Relaxed structures: amorphous Si44Mg36Al20 oxide

A learned potential made each cell by melting and quenching, and set its density. DFT then relaxed only the atoms.

A cell of the glass (Al6Mg11O48Si14), relaxed in r2SCAN:
79
Lattice="10.0623 0 0 0 10.0623 0 0 0 10.0623" pbc="T T T"
Mg 0.596 6.146 0.16
O 4.548 7.293 0.168
Si 9.893 3.599 0.407
O 6.237 4.234 0.452
Al 7.458 5.446 0.48
O 7.505 0.985 0.615
O 4.356 2.269 0.633
O 4.443 9.827 0.947
Al 4.611 3.991 1.026
O 9.084 4.915 1.018
Mg 1.438 1.065 1.335
Si 4.255 8.267 1.445
O 0.358 2.619 1.511
O 7.485 6.767 1.584
Si 4.391 1.18 1.857
O 0.513 9.559 1.917
O 0.499 6.871 2.01
O 2.802 8.099 2.098
Al 7.309 0.886 2.295
Si 1.22 8.238 2.51
O 2.978 1.264 2.61
O 5.349 7.922 2.58
O 7.643 9.259 2.602
O 4.252 4.363 2.705
Si 6.956 7.812 2.699
O 5.698 1.332 2.762
Mg 9.027 5.921 2.847
O 8.661 1.519 3.249
Mg 9.342 9.654 3.696
O 8.882 4.274 3.872
Si 9.349 2.721 4.089
O 7.63 7.211 4.058
O 0.916 8.477 4.098
Si 4.692 4.562 4.238
Mg 2.709 1.87 4.436
O 6.275 4.71 4.385
O 0.83 2.551 4.553
O 4.19 3.188 5.126
O 3.837 5.717 5.051
O 3.343 0.204 5.338
Al 7.611 4.239 5.44
O 8.397 9.612 5.419
Al 7.315 8.248 5.522
O 5.662 8.804 5.491
O 8.531 2.636 5.573
Mg 1.97 8.955 5.605
O 5.636 1.268 6.025
Si 4.72 9.904 6.177
Mg 7.628 1.054 6.305
Mg 0.396 3.567 6.404
O 2.072 7.18 6.445
Si 5.04 2.724 6.497
Si 3.027 5.845 6.457
O 8.856 5.01 6.566
O 6.317 3.709 6.738
O 2.088 4.585 6.812
O 7.641 7.318 6.917
O 1.071 2.096 7.501
O 1.209 9.395 7.482
Si 8.499 6.216 7.632
O 4.059 6.127 7.726
O 4.373 9.663 7.706
O 4.156 2.6 7.833
Al 1.237 7.69 7.921
O 7.255 1.525 8.153
Si 1.008 0.732 8.344
O 9.833 6.84 8.372
Mg 2.426 3.474 8.472
Mg 6.894 3.577 8.635
O 7.631 5.515 8.813
O 9.606 0.484 9.049
Mg 4.098 0.895 9.07
Si 3.63 6.337 9.285
O 2.149 7.056 9.296
Si 8.283 1.355 9.364
O 2.122 0.9 9.517
O 8.747 2.951 9.475
O 0.953 4.298 9.554
O 3.57 4.849 9.927

A cell of the glass (Al6Mg12O49Si14), relaxed in r2SCAN:
81
Lattice="10.1337 0 0 0 10.1337 0 0 0 10.1337" pbc="T T T"
O 3.968 6.985 0.003
Mg 2.266 3.868 0.061
O 7.676 7.064 0.143
Si 5.434 0.366 0.24
Mg 1.781 7.179 0.294
O 6.284 4.888 0.435
Si 7.838 5.492 0.41
O 4.988 1.789 0.937
Al 4.935 5.962 1.048
Si 0.192 9.958 1.122
O 6.215 9.492 1.209
Al 7.574 8.377 1.304
O 8.718 9.724 1.265
O 0.95 8.597 1.503
O 3.921 4.59 1.722
O 8.697 5.296 1.772
O 0.276 1.068 2.243
O 2.016 6.352 2.244
O 1.729 3.62 2.283
O 5.398 6.988 2.383
Mg 4.52 2.543 2.629
Mg 8.421 0.951 2.673
Si 2.607 4.955 2.679
O 8.005 7.596 2.831
O 7.86 2.722 2.893
O 2.911 1.258 3.052
Al 1.346 2.107 3.132
Si 8.457 6.093 3.202
O 3.714 8.877 3.183
Mg 0.977 7.724 3.302
Si 5.027 8.014 3.537
O 7.311 5.165 3.958
Si 2.904 10.015 4.007
Si 7.2 3.507 4.111
O 9.829 6.247 4.071
O 6.027 9.201 4.06
O 5.624 2.953 4.23
O 3.086 4.926 4.245
O 8.399 0.291 4.539
O 1.535 9.309 4.459
O 1.034 2.208 4.878
O 4.654 7.069 4.891
Si 7.158 9.609 5.15
O 3.57 0.571 5.358
Si 3.423 6.055 5.381
O 7.948 3.225 5.539
Mg 9.277 1.772 5.658
Mg 5.206 1.835 5.828
O 2.094 6.818 5.793
O 7.457 8.174 5.841
Mg 0.266 6.046 5.937
Al 2.278 1.645 6.052
O 6.554 0.466 6.341
O 3.527 2.797 6.613
O 4.22 5.347 6.648
Mg 5.807 6.969 6.623
O 9.869 7.662 6.923
Mg 1.48 8.658 6.938
O 1.347 0.721 7.182
Mg 7.824 4.341 7.197
O 9.928 4.655 7.233
Si 8.299 7.753 7.243
O 7.524 6.31 7.374
Si 4.312 3.926 7.499
O 5.894 3.514 7.573
O 8.881 1.476 7.655
O 4.818 8.049 7.754
Al 7.449 0.461 7.944
O 7.965 8.969 8.236
Al 0.327 1.364 8.473
O 2.282 8.177 8.687
Si 0.055 4.494 8.818
O 3.842 3.887 9.037
Si 3.875 8.229 9.005
O 0.744 3.008 9.08
O 6.379 1.081 9.187
O 8.604 4.57 9.387
Mg 5.683 3.076 9.668
O 1.077 5.425 9.655
O 4.194 9.691 9.72
O 0.552 0.358 9.815

A cell of the glass (Al6Mg11O48Si14), relaxed in r2SCAN:
79
Lattice="10.0623 0 0 0 10.0623 0 0 0 10.0623" pbc="T T T"
Si 3.778 2.05 0.079
O 8.503 9.402 0.216
Si 1.983 4.568 0.283
O 2.504 3 0.386
O 6.081 6.104 0.52
Mg 3.649 8.807 0.502
Mg 7.185 7.876 0.737
Si 8.872 0.803 0.885
Mg 1.416 0.593 1.036
Si 7.347 5.192 1.034
O 4.991 2.075 1.162
O 7.474 1.511 1.414
O 8.522 6.209 1.38
O 5.333 8.688 1.408
O 1.457 4.953 1.778
O 2.179 8.882 1.844
O 9.852 0.495 2.145
O 6.942 4.363 2.379
Al 6.046 1.617 2.481
O 4.392 4.702 2.492
Mg 9.879 5.676 2.702
O 7.484 8.511 2.657
Si 5.931 8.794 2.903
Al 2.793 5.06 3.053
Mg 9.21 9.079 3.133
Si 1.902 8.055 3.228
O 0.329 7.528 3.331
Si 5.638 4.311 3.385
O 2.784 6.751 3.447
O 5.642 0.24 3.491
O 5.692 2.727 3.813
O 5.383 7.743 3.991
O 2.391 3.842 4.145
O 2.127 9.139 4.46
O 9.365 5.126 4.57
O 5.743 5.238 4.733
O 9.134 9.129 5.025
Mg 5.076 1.3 5.194
Si 5.874 6.788 5.188
Mg 9.268 7.117 5.193
O 3.073 1.372 5.507
Al 2.339 3.121 5.66
O 7.342 7.068 5.803
Si 2.294 10.022 5.797
O 8.449 1.466 6.075
Si 9.699 4.606 6.086
Si 9.349 0.099 6.212
O 0.757 3.465 6.324
O 0.865 0.415 6.412
O 4.993 7.322 6.48
O 6.191 0.259 6.619
O 5.975 2.749 6.615
O 0.027 6.115 6.737
O 3.517 3.728 6.793
O 3.15 9.171 6.901
Si 7.101 1.558 7.022
O 8.52 4.188 7.149
Mg 6.91 8.523 7.145
O 2.595 6.56 7.376
Si 3.673 7.706 7.373
Si 4.878 3.578 7.536
O 8.765 9.389 7.507
O 5.487 4.985 8.141
Mg 7.478 5.53 8.077
Al 1.061 6.287 8.159
O 7.557 1.814 8.522
O 7.605 7.415 8.739
Mg 9.26 3.142 8.755
O 4.702 2.601 8.881
O 4.331 7.741 8.909
Al 9.091 8.414 8.917
O 0.551 7.676 9.047
O 0.865 4.753 9.17
Al 4.755 6.044 9.439
O 7.694 4.18 9.865
O 9.866 1.673 10.006
Mg 6.561 2.53 9.958
O 3.257 5.471 10.002
O 3.13 0.589 10.056

A cell of the glass (Al6Mg11O48Si14), relaxed in r2SCAN:
79
Lattice="10.0623 0 0 0 10.0623 0 0 0 10.0623" pbc="T T T"
O 3.415 8.708 0.014
O 6.155 8.165 0.146
Mg 9.48 5.598 0.249
O 2.831 1.306 0.283
Si 2.22 9.873 0.298
Al 6.697 2.02 0.407
O 9.701 3.615 0.621
O 2.095 5.613 0.655
O 8.734 7.334 1.104
O 5.799 0.808 1.271
Si 7.161 7.557 1.344
O 9.269 1.167 1.445
O 7.367 3.085 1.67
Si 9.002 2.742 1.815
Mg 5.848 4.417 1.817
O 1.69 9.381 1.776
O 6.331 6.357 2.092
Si 2.665 5.46 2.182
O 7.243 8.928 2.346
Mg 9.424 9.424 2.323
O 3.966 4.469 2.394
Si 5.921 9.911 2.53
O 3.119 6.905 2.723
Al 2.896 8.632 2.804
O 4.668 8.898 2.818
O 1.584 4.71 3.172
O 9.433 3.037 3.309
O 3.618 1.579 3.743
Mg 5.275 7.088 3.727
Mg 3.02 3.385 3.845
O 6.117 0.587 3.986
Al 0.091 4.377 4.079
O 9.095 5.749 4.094
O 2.266 9.007 4.37
O 9.594 9.24 4.416
Si 4.786 1.218 4.721
O 6.706 4.722 4.793
O 7.025 7.382 4.857
Si 7.819 5.982 5.027
Si 0.942 9.556 5.158
O 1.124 1.106 5.399
O 5.296 2.587 5.442
O 4.098 6.862 5.396
O 3.036 4.304 5.588
O 0.41 3.622 5.668
Mg 7.963 9.003 5.765
O 4.329 0.128 5.941
Si 6.079 3.856 6.022
Mg 3.16 8.435 6.089
O 8.794 1.408 6.325
Si 0.18 2.101 6.277
Si 3.722 5.574 6.276
O 8.281 5.712 6.561
O 1.258 8.807 6.579
O 5.151 4.94 6.885
O 6.682 0.201 6.974
Mg 1.773 3.951 7.199
O 6.941 3.313 7.268
Si 5.138 0.075 7.393
Al 7.553 1.669 7.504
O 2.694 5.971 7.505
O 8.507 8.117 7.513
O 0.682 2.37 7.803
Si 8.562 6.536 7.935
O 4.747 8.619 7.919
Mg 0.312 8.409 8.207
O 4.716 1.262 8.351
O 0.013 6.411 8.579
Mg 6.078 4.731 8.696
O 3.062 3.761 8.789
O 7.635 5.809 9.071
O 7.86 1.639 9.203
Al 2.997 5.459 9.222
O 4.544 6.325 9.395
O 0.923 9.827 9.397
Al 3.904 2.374 9.462
Si 4.733 7.952 9.466
Mg 9.979 1.704 9.573
O 5.432 3.268 10.022

A cell of the glass (Al6Mg11O46Si13), relaxed in r2SCAN:
76
Lattice="9.9164 0 0 0 9.9164 0 0 0 9.9164" pbc="T T T"
O 7.377 0.044 0.039
Al 9.235 4.458 0.075
O 6.086 4.853 0.234
O 1.067 4.311 0.313
O 5.49 7.908 0.449
O 3.055 1.777 0.617
Si 7.797 0.224 1.597
Al 0.901 8.832 1.706
O 8.757 4.673 1.759
O 4.355 9.784 1.764
O 7.578 1.749 1.92
Si 5.342 8.527 1.947
O 9.227 9.447 1.89
Si 3.258 0.984 2.055
Mg 6.99 3.516 2.083
Mg 1.351 5.078 2.089
O 1.338 7.217 2.378
O 6.803 9.105 2.449
O 1.859 0.245 2.493
O 5.377 4.173 3.04
O 4.765 7.5 3.033
O 3.841 1.977 3.172
O 2.669 4.331 3.244
Al 8.671 5.128 3.501
Si 4.012 3.53 3.635
Mg 5.805 5.992 3.708
O 7.651 6.482 3.68
O 0.401 5.503 4.024
Si 1.082 7.039 4.04
O 8.034 3.563 4.081
Mg 7.969 8.424 4.099
O 0.132 8.269 4.427
O 9.015 0.916 4.493
Mg 0.99 0.186 4.553
O 2.412 6.758 4.916
Mg 4.105 7.968 4.904
Si 8.341 2.256 5.019
O 6.287 9.051 5.14
O 3.984 3.641 5.27
Mg 2.283 4.786 5.267
O 2.91 9.539 5.279
O 5.384 6.372 5.572
O 6.875 1.828 5.779
O 1.591 1.502 6.049
Si 6.216 0.3 6.201
O 9.252 2.878 6.238
O 4.698 0.9 6.478
Mg 5.255 2.929 6.531
Si 3.007 0.595 6.614
O 7.95 6.626 6.731
Si 6.33 6.303 6.852
Si 0.721 2.543 7.024
O 1.49 4.015 7.162
O 6.294 4.688 7.417
O 0.318 7.849 7.591
O 6.914 9.833 7.619
O 2.527 9.33 7.792
O 3.019 1.791 7.942
Si 8.958 6.903 8.013
O 5.698 7.228 8.023
O 0.235 1.731 8.372
Si 1.664 8.118 8.469
Mg 8.119 1.321 8.646
O 5.541 2.649 8.648
O 9.637 5.545 8.611
Al 1.813 4.968 8.729
O 2.415 6.706 8.731
Si 6.503 3.958 8.913
Al 6.672 8.527 9.034
O 3.502 4.439 9.099
Mg 1.789 0.846 9.222
Al 3.824 2.724 9.186
O 8.011 3.362 9.185
O 8.123 7.564 9.179
Mg 4.67 6.194 9.478
O 1.331 8.895 9.898

A cell of the glass (Al6Mg11O48Si14), relaxed in r2SCAN:
79
Lattice="10.0623 0 0 0 10.0623 0 0 0 10.0623" pbc="T T T"
O 4.742 2.974 0.035
O 7.815 6.614 0.268
O 1.837 3.004 0.353
Si 6.211 3.56 0.506
Mg 3.269 4.397 0.641
Si 0.266 3.287 0.671
O 7.167 2.298 0.806
O 0.021 4.935 0.772
Mg 5.85 6.485 0.935
Mg 8.733 8.475 0.89
O 4.234 0.425 1.201
O 6.05 4.659 1.684
Mg 8.629 5.839 1.932
O 9.718 2.59 2.007
O 7.565 9.595 2.069
Mg 8.001 1.48 2.375
O 2.81 4.968 2.407
O 9.682 7.506 2.403
O 6.664 7.088 2.61
Si 4.203 0.258 2.781
Si 6.801 8.625 3.14
O 5.21 9.104 3.301
O 2.833 9.787 3.516
O 4.668 1.588 3.569
O 8.539 4.863 3.562
Mg 5.883 5.359 3.668
Si 2.77 5.593 3.847
Si 0.303 7.594 3.84
Mg 9.684 3.199 3.964
O 1.762 6.938 3.989
O 4.168 6.298 4.298
O 8.251 1.899 4.39
O 7.543 8.698 4.525
O 0.295 9.132 4.547
O 5.589 3.771 4.629
Al 1.706 0.195 4.773
O 1.229 1.926 4.806
Mg 3.979 8.231 4.825
O 2.087 4.472 4.905
Si 4.955 2.404 4.957
O 9.363 6.929 4.985
Si 8.474 5.517 5.051
O 6.949 5.922 5.419
Si 2.075 3.057 5.701
Al 8.823 8.774 5.687
O 6.017 1.477 5.858
Si 7.688 1.613 5.878
O 3.568 2.451 5.857
O 9.326 4.408 5.863
O 5.296 8.291 6.249
O 2.606 9.59 6.185
O 8.047 0.134 6.468
Al 5.768 6.649 6.626
O 1.24 3.09 7.132
Mg 6.091 9.818 7.085
O 8.183 2.507 7.158
O 9.532 8.253 7.193
O 4.281 5.981 7.322
Al 9.532 3.642 7.494
Si 2.648 9.551 7.826
O 6.923 6.704 7.937
O 1.111 9.953 8.334
O 9.211 5.292 8.384
O 3.093 8.124 8.413
O 3.347 0.794 8.539
Si 3.475 6.505 8.604
Si 9.888 8.924 8.583
O 6.071 0.654 8.799
Mg 1.599 1.931 8.774
O 2.078 5.671 8.89
Si 7.692 5.755 8.929
Mg 7.875 1.448 9.099
O 9.691 2.733 9.263
O 6.897 4.38 9.294
Al 0.477 5.995 9.442
O 8.842 9.789 9.449
O 0.199 7.716 9.638
Al 4.697 1.171 9.721
O 4.262 6.218 9.995
